Relaxed structures: Pbam Ca2SnO4(101) on F-43m AlP(110)

1 cell of Ca2SnO4(101) on 3 of AlP(110), with [10-1] along [1-1-2]; the film is strained by +1.2% and −2.2% in the plane and +0.5% along its normal. The learned potential PET-MAD placed the film on the substrate, for up to three pairs of terminations. DFT then relaxed up to 6 Å on each side of the interface, with the rest of the substrate held and the rest of the film rigid, and the same atoms of each slab alone.

The interface (30 Al, 26 Ca, 52 O, 30 P and 13 Sn atoms), relaxed in r2SCAN+rVV10:
151
Lattice="3.8633 5.4636 0 -7.7267 5.4636 0 0 0 50.4" pbc="T T F"
P -0.005 1.223 6.589
P -3.868 6.686 6.589
P -0.005 6.686 6.589
Al -1.936 2.326 7.197
Al -5.799 7.79 7.197
Al -1.936 7.79 7.197
Al -0.001 0.003 8.612
Al -3.864 5.466 8.612
Al -0.001 5.466 8.612
P -5.797 4.099 8.706
P -1.934 4.099 8.706
P 1.93 4.099 8.706
P 0 1.342 10.605
Al -1.93 2.717 10.644
P -3.863 6.806 10.605
P 0 6.806 10.605
Al -5.794 8.181 10.644
Al -1.93 8.181 10.644
Al 0 0 12.551
P -5.795 4.098 12.551
P -1.932 4.098 12.551
P 1.932 4.098 12.551
Al -3.863 5.464 12.551
Al 0 5.464 12.551
P 0 1.366 14.483
Al -1.932 2.732 14.483
Al 1.932 2.732 14.483
P -3.863 6.83 14.483
P 0 6.83 14.483
Al -1.932 8.195 14.483
Al 0 0 16.415
P -5.795 4.098 16.415
P -1.932 4.098 16.415
P 1.932 4.098 16.415
Al -3.863 5.464 16.415
Al 0 5.464 16.415
P 0 1.366 18.346
Al -1.932 2.732 18.346
Al 1.932 2.732 18.346
P -3.863 6.83 18.346
P 0 6.83 18.346
Al -1.932 8.195 18.346
P 1.929 4.109 20.244
Al -3.854 5.426 20.237
Al -0.009 0.016 20.31
P -1.918 4.091 20.269
Al -0.005 5.485 20.287
P -1.947 9.545 20.315
Al -5.781 8.165 22.134
Al -1.922 2.736 22.204
P -3.851 6.778 22.185
P -0.028 6.858 22.24
P 0 1.375 22.258
Al -1.986 8.249 22.32
Al -3.952 5.008 23.684
P 2.155 3.912 24.044
Al 0.331 5.268 23.971
P -1.897 4.043 24.22
Al -0.108 0.16 24.325
P -2.064 9.533 24.371
O 0.54 6.068 25.515
O -0.358 1.292 25.702
Ca -1.543 6.839 25.867
Sn -2.186 2.179 26.292
Ca 0.989 3.3 26.525
O -0.174 8.217 26.821
O -1.316 3.876 27.148
O -5.244 6.838 27.218
O 2.839 4.272 27.458
Ca -4.113 4.824 27.514
Ca -7.322 6.021 27.897
O -2.553 6.636 27.911
Sn -3.901 8.13 28.007
O -1.984 1.5 28.321
O -2.256 9.438 28.573
O 0.633 2.827 28.826
Ca -0.543 7.435 28.932
Sn -1.275 3.372 29.162
Ca 1.747 4.855 29.396
O -3.195 3.915 29.536
O -0.576 5.264 29.971
O -4.242 8.092 30.012
O -0.039 0.17 30.219
Ca -3.009 6.048 30.41
Sn -2.737 9.508 30.643
Ca 1.391 1.971 30.807
O -1.609 7.869 30.994
O -1.105 2.841 31.25
O -5.103 5.357 31.386
O 1.562 4.194 31.643
Ca -3.471 3.265 31.827
Sn -0.349 4.702 32.033
Ca 2.772 6.141 32.239
O -2.26 5.212 32.424
O -3.322 9.507 32.681
O 0.394 6.568 32.813
O 0.939 1.532 33.069
Ca -2.125 7.418 33.256
Sn -5.673 5.368 33.461
Ca -5.356 8.784 33.664
O -4.556 3.741 33.852
O -0.149 4.172 34.11
O -4.159 6.692 34.242
O 2.506 5.529 34.498
Ca -2.528 4.599 34.682
Sn 0.595 6.037 34.889
Ca -0.148 2.013 35.094
O -1.316 6.547 35.279
O -6.241 5.378 35.536
O -2.525 2.439 35.668
O 1.883 2.867 35.924
Ca -1.181 8.753 36.112
Sn -4.73 6.702 36.316
Ca -4.412 10.118 36.52
O -3.612 5.076 36.707
O 0.795 5.507 36.965
O -3.216 8.026 37.097
O -0.414 1.4 37.353
Ca -1.584 5.934 37.537
Sn -2.325 1.908 37.744
Ca 0.796 3.347 37.949
O -0.372 7.882 38.135
O -5.298 6.712 38.392
O -1.581 3.774 38.523
O 2.814 4.209 38.755
Ca -4.033 4.633 38.991
Sn -3.804 8.029 39.139
Ca 0.373 0.559 39.343
O -2.665 6.441 39.588
O 1.77 6.82 39.804
O -2.274 9.431 39.771
O 0.553 2.704 40.197
Ca -0.605 7.261 40.4
Sn -1.37 3.203 40.611
Ca 1.758 4.646 40.774
O -3.261 3.73 41.038
O -0.603 5.094 41.22
O -4.348 8.168 41.198
O 3.719 5.546 41.711
Sn -2.704 9.48 41.772
Ca -3.164 6.048 41.977
Ca -6.335 7.395 42.239
O -1.771 7.855 42.357
O -5.266 5.314 42.632
O -0.976 2.687 42.66
O 1.466 4.052 43.148
Ca -3.718 3.232 43.344
Sn -0.436 4.761 43.263
Ca 2.497 6.071 43.583
O -2.295 4.935 43.817
O 0.418 6.516 43.807

The strained slab of Pbam Ca2SnO4(101) alone (26 Ca, 52 O and 13 Sn atoms), relaxed in r2SCAN+rVV10:
91
Lattice="3.8633 5.4636 0 -7.7267 5.4636 0 0 0 32" pbc="T T F"
O -0.381 1.67 7.069
O 0.778 5.552 7.098
Ca -1.304 5.992 7.31
Sn -2.236 1.846 7.628
Ca 1.047 3.37 7.558
O -0.271 8.007 7.744
O -1.704 3.919 8.225
O -5.14 6.76 8.271
O 2.968 4.212 8.525
Ca -4.075 4.67 8.65
Ca -7.246 6.035 8.921
Sn -3.83 8.057 9.115
O -2.535 6.525 9.169
O -2.063 1.511 9.661
O -2.193 9.362 9.693
O 0.586 2.882 9.845
Ca -0.577 7.423 10.109
Sn -1.306 3.408 10.276
Ca 1.8 4.807 10.486
O -3.23 3.901 10.69
O -0.58 5.253 11.076
O -4.268 8.105 11.108
O -0.009 0.168 11.299
Ca -3.051 6.045 11.544
Sn -2.735 9.504 11.753
Ca 1.357 1.98 11.898
O -1.626 7.858 12.129
O -1.085 2.845 12.356
O -5.104 5.353 12.498
O 1.56 4.191 12.754
Ca -3.473 3.261 12.938
Sn -0.35 4.699 13.145
Ca 2.77 6.138 13.35
O -2.261 5.209 13.536
O -3.323 9.503 13.793
O 0.393 6.565 13.924
O 0.938 1.529 14.181
Ca -2.127 7.414 14.368
Sn -5.675 5.364 14.572
Ca -5.357 8.78 14.776
O -4.557 3.737 14.963
O -0.15 4.168 15.221
O -4.161 6.688 15.353
O 2.504 5.525 15.609
Ca -2.529 4.596 15.793
Sn 0.593 6.033 16
Ca -0.15 2.009 16.206
O -1.317 6.543 16.391
O -6.243 5.374 16.648
O -2.527 2.436 16.78
O 1.882 2.863 17.036
Ca -1.183 8.749 17.223
Sn -4.731 6.699 17.428
Ca -4.413 10.115 17.631
O -3.613 5.072 17.818
O 0.794 5.503 18.076
O -3.217 8.023 18.208
O -0.415 1.397 18.465
Ca -1.585 5.93 18.648
Sn -2.326 1.904 18.855
Ca 0.794 3.343 19.061
O -0.374 7.878 19.246
O -5.299 6.709 19.503
O -1.583 3.77 19.635
O 2.812 4.205 19.867
Ca -4.035 4.63 20.102
Sn -3.806 8.025 20.25
Ca 0.371 0.555 20.454
O -2.667 6.438 20.7
O 1.769 6.816 20.916
O -2.275 9.427 20.883
O 0.551 2.7 21.308
Ca -0.606 7.258 21.511
Sn -1.371 3.2 21.722
Ca 1.757 4.642 21.885
O -3.263 3.726 22.149
O -0.605 5.09 22.331
O -4.35 8.164 22.309
O 3.717 5.542 22.823
Sn -2.705 9.476 22.883
Ca -3.166 6.044 23.088
Ca -6.337 7.391 23.351
O -1.772 7.852 23.469
O -5.268 5.31 23.743
O -0.978 2.683 23.772
O 1.464 4.048 24.259
Sn -0.437 4.757 24.375
Ca -3.719 3.229 24.455
Ca 2.495 6.067 24.694
O -2.296 4.931 24.929
O 0.417 6.513 24.918
